Relaxed surfaces of Cu44Ag6Cs2K (P3)

Miller indices refer to the conventional cell with roughly a = 5.0 Å, c = 40.5 Å. A slab's termination, or an adsorbate's site, needn't be the most stable one. Unless it was free, the lattice is the bulk crystal's, which may come from another functional.

A (10-11) slab (18 Ag, 6 Cs, 132 Cu and 3 K atoms), relaxed in r2SCAN with the first 91 atoms held:
159
Lattice="5.0358 0 0 2.5179 40.6825 0 0 0 32.247" pbc="T T F"
Cu 2.518 9.399 12.526
Cu 5.037 9.537 12.542
Cu 3.781 31.443 12.712
Cu 6.291 31.443 12.712
Ag 2.518 11.887 12.794
Cu 2.518 39.747 12.874
Cu 5.036 39.745 12.873
Cu 1.249 7.36 13.043
Cu 3.787 7.36 13.043
Ag 4.195 14.197 13.064
Cu 2.518 29.328 13.204
Cu 5.036 29.276 13.207
Cu 3.777 37.611 13.375
Cu 6.295 37.611 13.375
Cu 2.518 5.242 13.543
Cu 5.036 5.227 13.538
Cu 2.518 35.472 13.874
Cu 5.036 35.474 13.875
Cu 1.26 3.1 14.041
Cu 3.776 3.1 14.041
Ag 5.036 11.646 14.23
Cs 2.518 26.076 14.324
Cu 3.777 33.339 14.376
Cu 6.295 33.339 14.376
Cu 2.518 0.963 14.541
Cu 5.036 0.966 14.542
Ag 1.661 14.044 14.477
Cu 1.257 9.304 14.71
Cu 3.777 9.304 14.707
Cu 2.518 31.21 14.878
Cu 5.036 31.21 14.873
Cu 3.776 39.512 15.042
Cu 6.295 39.512 15.042
Cu 5.036 7.129 15.194
Cu 2.518 7.169 15.21
K 5.036 21.528 15.296
Cu 3.785 29.093 15.385
Cu 6.287 29.093 15.385
Cu 2.518 37.374 15.542
Cu 5.036 37.377 15.543
Cu 1.262 5.009 15.706
Cu 3.774 5.009 15.706
Ag 2.518 11.509 15.678
Ag 4.216 13.888 15.926
Cu 3.778 35.238 16.044
Cu 6.294 35.238 16.044
Cu 2.518 2.867 16.207
Cu 5.036 2.874 16.209
Cs 2.518 17.048 16.275
Cu 2.518 33.105 16.544
Cu 5.036 33.101 16.544
Cu 1.258 0.732 16.709
Cu 3.777 0.732 16.709
Cu 5.036 8.931 16.862
Cu 2.519 9.07 16.878
Cu 3.773 30.975 17.048
Cu 6.299 30.975 17.048
Ag 5.036 11.419 17.13
Cu 2.518 39.278 17.209
Cu 5.036 39.28 17.21
Cu 1.269 6.893 17.379
Cu 3.767 6.893 17.38
Ag 1.677 13.729 17.4
Cu 2.518 28.808 17.543
Cu 5.036 28.86 17.54
Cu 3.777 37.143 17.711
Cu 6.295 37.143 17.711
Cu 2.518 4.76 17.874
Cu 5.036 4.774 17.879
Cu 2.518 35.006 18.211
Cu 5.036 35.005 18.21
Cu 1.258 2.633 18.377
Cu 3.778 2.633 18.377
Ag 2.518 11.178 18.566
Cs 5.036 25.608 18.66
Cu 3.777 32.871 18.712
Cu 6.295 32.871 18.712
Ag 4.179 13.577 18.813
Cu 2.518 0.498 18.878
Cu 5.036 0.495 18.877
Cu 1.259 8.836 19.043
Cu 3.775 8.836 19.046
Cu 2.518 30.742 19.209
Cu 5.036 30.742 19.214
Cu 3.777 39.044 19.378
Cu 6.294 39.044 19.378
Cu 2.518 6.661 19.53
Cu 5.036 6.701 19.546
K 2.518 21.061 19.632
Cu 3.769 28.625 19.721
Cu 6.302 28.625 19.721
Cu 5.052 9.553 8.216
Cu 2.532 9.775 8.288
Cu 1.289 7.621 8.726
Cu 3.761 7.624 8.727
Ag 4.906 11.994 8.673
Cu 2.523 5.555 9.236
Cu 5.039 5.577 9.236
Cu 1.259 3.482 9.725
Cu 3.781 3.482 9.725
Ag 2.406 12.047 9.851
Cu 2.519 1.383 10.222
Cu 5.037 1.38 10.223
Ag 4.145 14.225 10.261
Cu 1.25 9.704 10.363
Cu 3.778 9.735 10.366
Cu 6.295 39.95 10.716
Cu 3.778 39.95 10.715
Cu 2.521 7.552 10.871
Cu 5.035 7.59 10.876
Cu 2.518 37.833 11.218
Cu 5.036 37.832 11.217
K 2.502 22.052 11.345
Cu 1.257 5.442 11.381
Cu 3.783 5.441 11.382
Ag 5.047 11.901 11.433
Cs 4.988 17.498 11.412
Ag 1.666 14.301 11.593
Cu 3.777 35.707 11.718
Cu 6.295 35.707 11.717
Cu 2.519 3.317 11.877
Cu 5.037 3.309 11.876
Cu 2.518 33.576 12.216
Cu 5.036 33.578 12.216
Cu 1.26 1.187 12.376
Cu 3.777 1.187 12.376
Ag 5.046 10.952 19.931
Cu 2.518 36.927 19.879
Cu 5.036 36.926 19.877
Cu 1.257 4.541 20.033
Cu 3.779 4.542 20.033
Ag 1.633 13.267 20.227
Cu 3.776 34.804 20.371
Cu 6.295 34.804 20.371
Cu 2.518 2.411 20.534
Cu 5.036 2.408 20.533
Cu 2.518 32.683 20.869
Cu 5.036 32.687 20.869
Cu 1.259 0.286 21.032
Cu 3.777 0.286 21.032
Cs 5.29 16.421 21.011
Cu 3.782 30.572 21.379
Cu 6.289 30.572 21.379
Ag 4.086 13.026 21.472
Cu 2.518 38.857 21.536
Cu 5.036 38.855 21.536
Cu 2.518 28.446 21.818
Cu 5.036 28.373 21.818
Cu 3.776 36.749 22.029
Cu 6.295 36.749 22.029
Cu 2.518 34.655 22.521
Cu 5.036 34.657 22.521
Cu 3.777 32.583 23.018
Cu 6.295 32.582 23.019
Cs 2.499 25.3 23.28
Cu 2.518 30.535 23.528
Cu 5.036 30.544 23.531
Cu 3.785 28.502 23.885
Cu 6.287 28.504 23.885

A (10-13) slab (18 Ag, 6 Cs, 132 Cu and 3 K atoms), relaxed in r2SCAN with the first 57 atoms held:
159
Lattice="5.0358 0 0 2.5179 42.5114 0 0 0 29.3214" pbc="T T F"
Cs 2.518 23.463 12.339
Cs 2.518 14.227 12.408
K 5.036 18.812 12.363
Ag 1.677 10.748 12.832
Cu 1.259 5.623 13.443
Cu 3.775 5.622 13.445
Cu 1.256 1.214 13.544
Cu 3.78 1.214 13.544
Cu 2.518 3.394 13.475
Cu 5.036 3.43 13.499
Ag 2.518 8.013 13.454
Cu 2.518 41.527 13.598
Cu 5.036 41.533 13.601
Cu 2.518 37.142 13.709
Cu 5.036 37.141 13.708
Cu 3.777 39.334 13.653
Cu 6.294 39.334 13.653
Cu 2.518 32.753 13.816
Cu 5.036 32.755 13.817
Cu 3.777 34.949 13.763
Cu 6.295 34.949 13.763
Cu 2.518 28.375 13.929
Cu 5.036 28.377 13.924
Cu 3.777 30.562 13.872
Cu 6.295 30.562 13.872
Cu 3.785 26.2 13.993
Cu 6.287 26.2 13.993
Ag 4.179 10.311 14.184
Ag 5.036 7.584 14.843
Cu 2.518 4.819 15.476
Cu 5.037 4.951 15.52
Cu 2.518 0.542 15.624
Cu 5.036 0.528 15.616
Cu 1.249 2.718 15.567
Cu 3.787 2.718 15.566
Ag 1.698 9.862 15.57
Cu 2.518 38.663 15.729
Cu 5.036 38.661 15.728
Cu 3.778 40.855 15.674
Cu 6.294 40.855 15.674
Cu 2.518 34.275 15.837
Cu 5.036 34.277 15.838
Cu 3.776 36.469 15.783
Cu 6.295 36.47 15.783
Cu 2.518 29.891 15.947
Cu 5.036 29.887 15.945
Cu 3.778 32.082 15.892
Cu 6.294 32.082 15.892
Cu 2.518 25.481 16.048
Cu 3.773 27.704 16.005
Cu 6.299 27.704 16.005
Cu 5.036 25.533 16.055
Ag 2.518 7.2 16.246
K 2.518 17.47 16.513
Cs 5.036 22.12 16.489
Cs 5.036 12.884 16.557
Ag 4.195 9.406 16.982
Cs 5.262 38.767 6.483
Cu 2.52 4.609 9.342
Cu 5.039 4.587 9.311
Cu 1.26 6.736 9.324
Cu 3.784 6.734 9.322
Cu 2.519 0.29 9.433
Cu 5.037 0.295 9.436
Cu 1.262 2.451 9.385
Cu 3.776 2.451 9.386
Ag 5.047 9.065 9.415
Cu 2.52 38.482 9.536
Cu 3.776 40.645 9.491
Cu 6.298 40.648 9.504
Cu 3.776 36.321 9.59
Cu 6.296 36.321 9.594
Cu 5.033 38.479 9.633
Cu 3.777 31.975 9.72
Cu 6.295 31.975 9.72
Cu 2.518 34.15 9.657
Cu 5.036 34.15 9.657
Cu 2.518 29.805 9.784
Cu 5.036 29.806 9.781
Cu 3.779 27.659 9.953
Cu 6.293 27.659 9.953
Ag 1.611 11.283 10.137
Ag 2.547 8.732 10.617
Cu 5.036 6.084 11.33
Cu 1.268 3.997 11.412
Cu 3.769 3.998 11.412
Cu 2.518 6.201 11.381
Ag 4.157 11.037 11.397
Cu 2.518 1.831 11.458
Cu 5.037 1.842 11.465
Cu 3.776 42.178 11.518
Cu 6.297 42.18 11.522
Cu 3.77 37.818 11.648
Cu 6.302 37.819 11.646
Cu 2.519 39.998 11.576
Cu 5.036 40.01 11.593
Cu 3.777 33.463 11.732
Cu 6.294 33.463 11.732
Cu 2.518 35.641 11.681
Cu 5.035 35.646 11.678
Cu 2.518 31.281 11.795
Cu 5.036 31.282 11.795
Cu 5.036 26.849 11.934
Cu 2.518 26.904 11.942
Cu 3.781 29.101 11.873
Cu 6.291 29.102 11.873
Ag 5.057 8.454 12.172
Ag 5.05 6.664 17.532
Cu 2.522 2.046 17.644
Cu 5.038 2.004 17.61
Cu 1.258 4.245 17.605
Cu 3.788 4.251 17.606
Cu 5.037 40.149 17.749
Cu 3.782 42.339 17.692
Cu 6.293 42.338 17.693
Cu 3.777 37.97 17.804
Cu 6.296 37.971 17.804
Cu 2.52 40.155 17.751
Cu 3.777 33.616 17.914
Cu 6.295 33.615 17.914
Cu 2.518 35.792 17.862
Cu 5.036 35.793 17.862
Cu 3.777 29.273 18.021
Cu 6.295 29.273 18.021
Cu 2.518 31.442 17.968
Cu 5.036 31.439 17.967
Cu 3.771 24.947 18.087
Cu 6.301 24.946 18.087
Cu 2.518 27.116 18.077
Cu 5.036 27.113 18.08
Ag 1.65 9.073 18.277
Ag 2.514 6.129 18.988
Cu 5.048 3.343 19.609
Cu 2.53 3.49 19.646
Ag 4.139 8.413 19.614
Cu 1.279 1.273 19.706
Cu 3.771 1.274 19.707
Cu 3.778 39.466 19.823
Cu 6.298 39.465 19.823
Cu 2.522 41.634 19.765
Cu 5.04 41.625 19.766
Cu 3.778 35.135 19.934
Cu 6.295 35.136 19.934
Cu 2.52 37.301 19.876
Cu 5.037 37.303 19.876
Cu 3.777 30.817 20.043
Cu 6.295 30.816 20.043
Cu 2.518 32.974 19.984
Cu 5.037 32.973 19.983
Cu 2.518 24.458 20.084
Cu 5.036 24.464 20.083
Cu 2.518 28.673 20.101
Cu 5.036 28.673 20.1
Ag 5.009 5.772 20.206
Cu 3.777 26.546 20.169
Cu 6.295 26.546 20.169
K 5.174 16.203 20.337
Ag 1.587 7.997 20.812
Cs 3.061 11.373 21.103

A (10-10) slab (18 Ag, 6 Cs, 132 Cu and 3 K atoms), relaxed in r2SCAN with the first 53 atoms held:
159
Lattice="5.0358 0 0 0 40.448 0 0 0 28.755" pbc="T T F"
Cu 0 -0.002 12.563
Cu 2.518 0 12.563
Cu 0 6.213 12.567
Cu 2.518 6.198 12.563
Ag 2.518 12.654 12.563
Ag 4.179 15.065 12.551
K 2.518 22.593 12.563
Cu 0 34.238 12.563
Cu 2.518 34.233 12.563
Cu 1.258 4.137 13.291
Cu 3.778 4.137 13.291
Cu 1.259 10.376 13.289
Cu 3.775 10.376 13.291
Cu 1.255 32.174 13.292
Cu 3.781 32.174 13.292
Cu 1.259 38.377 13.29
Cu 3.777 38.377 13.29
Cu 0 2.066 14.017
Cu 2.518 2.068 14.018
Cu 0 8.308 14.017
Cu 2.518 8.266 14.005
Ag 0 12.673 14.017
Ag 1.698 15.065 14.008
Cs 0 18.244 14.017
Cu 0 30.072 14.017
Cu 2.518 30.124 14.008
Cu 0 36.306 14.017
Cu 2.518 36.305 14.016
Cu 1.259 -0.002 14.744
Cu 3.776 -0.002 14.744
Cu 1.256 6.213 14.742
Cu 3.78 6.213 14.742
Cu 1.259 34.238 14.744
Cu 3.777 34.238 14.744
Cu 0 4.137 15.47
Cu 2.518 4.144 15.471
Cu 2.518 10.237 15.471
Cu 0.001 10.376 15.472
Ag 2.518 12.739 15.471
Ag 4.195 15.065 15.492
Cs 2.518 27.011 15.471
Cu 0 32.174 15.466
Cu 2.518 32.174 15.471
Cu 0 38.377 15.471
Cu 2.518 38.375 15.471
Cu 1.26 2.068 16.197
Cu 3.776 2.068 16.197
Cu 1.249 8.266 16.204
Cu 3.787 8.266 16.203
Cu 1.251 30.124 16.202
Cu 3.785 30.124 16.202
Cu 1.258 36.305 16.198
Cu 3.778 36.305 16.198
Cu 0 6.129 8.292
Cu 2.518 6.153 8.304
Cu 0 34.253 8.287
Cu 2.519 34.259 8.286
Cu 0 40.428 8.297
Cu 2.518 40.427 8.296
Ag 5.025 12.503 8.363
Ag 1.568 14.835 8.466
K 0.247 22.604 8.583
Cu 1.261 4.118 8.929
Cu 3.775 4.119 8.929
Cu 1.265 32.233 8.916
Cu 3.772 32.231 8.918
Cu 1.259 38.4 8.923
Cu 3.777 38.401 8.924
Cu 1.25 10.28 8.998
Cu 3.777 10.274 8.995
Cs 3.189 18.115 9.078
Cu 0 2.088 9.595
Cu 2.518 2.086 9.595
Cu 5.033 8.222 9.57
Cu 2.514 8.257 9.607
Ag 2.526 12.527 9.644
Cu 0 36.362 9.581
Cu 2.518 36.363 9.583
Ag 4.124 14.882 9.716
Cu 2.517 30.239 9.737
Cu 0.003 30.294 9.732
Cu 1.259 0.036 10.39
Cu 3.777 0.037 10.39
Cu 1.259 6.21 10.394
Cu 3.776 6.211 10.394
Cu 1.26 34.314 10.381
Cu 3.776 34.315 10.381
Cs 4.799 27.054 10.64
Cu 0 4.126 11.106
Cu 2.518 4.12 11.105
Cu 5.031 10.187 11.115
Cu 2.513 10.325 11.13
Cu 0.001 32.244 11.128
Cu 2.517 32.232 11.119
Cu 0 38.384 11.101
Cu 2.518 38.385 11.102
Ag 0.033 12.691 11.207
Ag 1.657 15.136 11.208
Cu 1.259 2.07 11.828
Cu 3.777 2.07 11.828
Cu 1.267 8.245 11.837
Cu 3.765 8.246 11.837
Cu 1.259 36.322 11.825
Cu 3.777 36.323 11.825
Cu 1.263 30.114 11.863
Cu 3.773 30.136 11.865
Ag 1.647 15.16 16.824
K 0.218 22.561 16.832
Cu 2.518 6.188 16.935
Cu 5.035 6.17 16.928
Ag 0.016 12.618 16.86
Cu 0 34.24 16.931
Cu 2.518 34.245 16.93
Cu 0 40.443 16.936
Cu 2.518 40.442 16.936
Cu 1.26 4.117 17.659
Cu 3.775 4.115 17.659
Cu 1.261 10.329 17.66
Cu 3.79 10.339 17.661
Cu 1.263 32.199 17.657
Cu 3.773 32.197 17.659
Cu 1.259 38.387 17.654
Cu 3.777 38.386 17.654
Ag 4.124 14.903 18.294
Cu 0.001 30.109 18.311
Cu 2.518 30.051 18.317
Cu 0 2.022 18.373
Cu 2.518 2.023 18.374
Cu 0.006 8.168 18.363
Cu 2.526 8.219 18.374
Ag 2.5 12.548 18.411
Cu 0 36.297 18.365
Cu 2.518 36.299 18.365
Cs 3.281 18.152 18.924
Cu 1.263 6.126 19.159
Cu 3.773 6.126 19.16
Cu 1.259 34.269 19.156
Cu 3.777 34.268 19.157
Cu 1.259 40.417 19.17
Cu 3.777 40.418 19.17
Ag 1.574 14.902 19.559
Ag 4.991 12.602 19.683
Cu 0 4.102 19.843
Cu 2.517 4.101 19.847
Cu 0.023 10.111 19.836
Cu 2.54 10.258 19.828
Cu 0.002 32.26 19.816
Cu 2.516 32.265 19.812
Cu 0 38.386 19.833
Cu 2.518 38.385 19.833
Cs 4.867 27.053 20.031
Cu 1.265 30.262 20.381
Cu 3.77 30.28 20.384
Cu 1.259 2.075 20.468
Cu 3.777 2.075 20.468
Cu 1.293 8.173 20.486
Cu 3.777 8.175 20.486
Cu 1.259 36.361 20.462
Cu 3.777 36.36 20.462

A (10-10) slab (18 Ag, 6 Cs, 132 Cu and 3 K atoms), relaxed in r2SCAN with the first 53 atoms held:
159
Lattice="5.0358 0 0 0 40.448 0 0 0 28.7391" pbc="T T F"
Cu 1.259 -0.002 12.553
Cu 3.776 -0.002 12.553
Cu 1.256 6.213 12.551
Cu 3.78 6.213 12.551
Cu 1.259 34.238 12.553
Cu 3.777 34.238 12.553
Cu 0 4.137 13.279
Cu 2.518 4.144 13.28
Cu 2.518 10.237 13.28
Cu 0.001 10.376 13.281
Ag 2.518 12.739 13.28
Ag 4.195 15.065 13.301
Cs 2.518 27.011 13.28
Cu 0 32.174 13.275
Cu 2.518 32.174 13.28
Cu 0 38.377 13.28
Cu 2.518 38.375 13.28
Cu 1.26 2.068 14.006
Cu 3.776 2.068 14.006
Cu 1.249 8.266 14.013
Cu 3.787 8.266 14.012
Cu 1.251 30.124 14.011
Cu 3.785 30.124 14.011
Cu 1.258 36.305 14.007
Cu 3.778 36.305 14.007
Cu 0 0 14.734
Cu 2.518 -0.002 14.733
Cu 0 6.198 14.734
Cu 2.518 6.213 14.737
Ag 0 12.654 14.734
Ag 1.661 15.065 14.721
K 0 22.593 14.734
Cu 0 34.233 14.734
Cu 2.518 34.238 14.733
Cu 1.26 4.137 15.461
Cu 3.776 4.137 15.461
Cu 1.257 10.376 15.461
Cu 3.777 10.376 15.459
Cu 1.263 32.174 15.463
Cu 3.773 32.174 15.463
Cu 1.259 38.377 15.46
Cu 3.777 38.377 15.46
Cu 0 2.068 16.188
Cu 2.518 2.066 16.187
Cu 0 8.266 16.176
Cu 2.518 8.308 16.187
Ag 2.518 12.673 16.187
Ag 4.216 15.065 16.178
Cs 2.518 18.244 16.187
Cu 0 30.124 16.178
Cu 2.518 30.072 16.187
Cu 0 36.305 16.186
Cu 2.518 36.306 16.187
Cs 0.028 31.308 5.992
Cu 1.259 6.122 8.294
Cu 3.777 6.123 8.295
Cu 1.261 34.205 8.269
Cu 3.775 34.204 8.267
Cu 1.259 40.408 8.293
Cu 3.777 40.407 8.292
Cu 0 4.106 8.924
Cu 2.518 4.102 8.918
Cu 2.518 32.177 8.87
Cu 0 38.378 8.915
Cu 2.518 38.378 8.913
Cu 0.004 10.142 8.981
Cu 2.522 10.3 8.994
Cu 0 32.22 8.989
Ag 5.016 12.643 9.06
Ag 1.586 14.969 9.195
Cu 1.259 2.073 9.585
Cu 3.777 2.073 9.585
Cu 1.28 8.218 9.59
Cu 3.76 8.219 9.592
Cu 1.26 36.336 9.564
Cu 3.776 36.336 9.564
Cu 1.26 30.226 9.716
Cu 3.775 30.226 9.715
Ag 2.498 12.592 10.347
Cu 0 0.026 10.383
Cu 2.518 0.025 10.383
Cu 0.001 6.215 10.391
Cu 2.519 6.191 10.39
Ag 4.112 14.919 10.45
Cu 0 34.31 10.38
Cu 2.518 34.289 10.372
K 2.462 22.746 10.849
Cu 1.258 4.117 11.096
Cu 3.779 4.117 11.096
Cu 1.257 10.351 11.1
Cu 3.778 10.362 11.1
Cu 1.264 32.223 11.123
Cu 3.772 32.222 11.123
Cu 1.259 38.375 11.091
Cu 3.777 38.375 11.091
Cs 4.83 18.203 11.163
Cu 0 2.065 11.817
Cu 2.518 2.067 11.817
Cu 0 8.299 11.811
Cu 2.519 8.258 11.805
Cu 0 30.097 11.85
Cu 2.518 30.147 11.844
Cu 0 36.32 11.812
Cu 2.518 36.315 11.807
Ag 0.004 12.64 11.895
Ag 1.67 15.105 11.925
Cu 1.259 -0.004 16.925
Cu 1.262 6.193 16.925
Cu 3.774 6.192 16.925
Cu 1.259 34.261 16.918
Cu 3.777 34.261 16.918
Cu 3.777 40.444 16.926
Cu 2.518 4.128 17.649
Cu 0.002 10.193 17.634
Cu 2.52 10.34 17.635
Ag 0.002 12.685 17.551
Ag 1.673 15.018 17.572
Cu 0 32.234 17.638
Cu 2.518 32.237 17.632
Cu 0 38.388 17.643
Cu 2.518 38.389 17.644
Cu 0 4.132 17.651
Cu 1.266 30.173 18.293
Cu 3.77 30.173 18.293
Cu 1.259 2.03 18.361
Cu 3.777 2.03 18.36
Cu 1.267 8.19 18.371
Cu 3.772 8.189 18.372
Cs 5.035 27.041 18.45
Cu 1.259 36.301 18.358
Cu 3.777 36.301 18.358
K 2.518 22.429 18.649
Ag 4.135 14.957 19.03
Ag 2.538 12.524 19.124
Cu 2.518 6.144 19.166
Cu 0 6.154 19.175
Cu 0 34.267 19.155
Cu 2.518 34.267 19.154
Cu 0 40.424 19.158
Cu 2.518 40.425 19.159
Cu 1.258 4.116 19.833
Cu 3.778 4.116 19.832
Cu 1.251 10.267 19.812
Cu 3.79 10.267 19.817
Cu 1.262 32.25 19.813
Cu 3.774 32.25 19.813
Cu 1.259 38.389 19.821
Cu 3.777 38.389 19.821
Ag 1.605 14.817 20.324
Ag 5.035 12.536 20.39
Cu 0 30.247 20.36
Cu 2.518 30.215 20.352
Cu 0.001 2.086 20.452
Cu 2.518 2.087 20.452
Cu 0.001 8.271 20.493
Cu 2.52 8.254 20.475
Cu 0 36.365 20.454
Cu 2.518 36.365 20.453
Cs 2.528 11.155 22.905
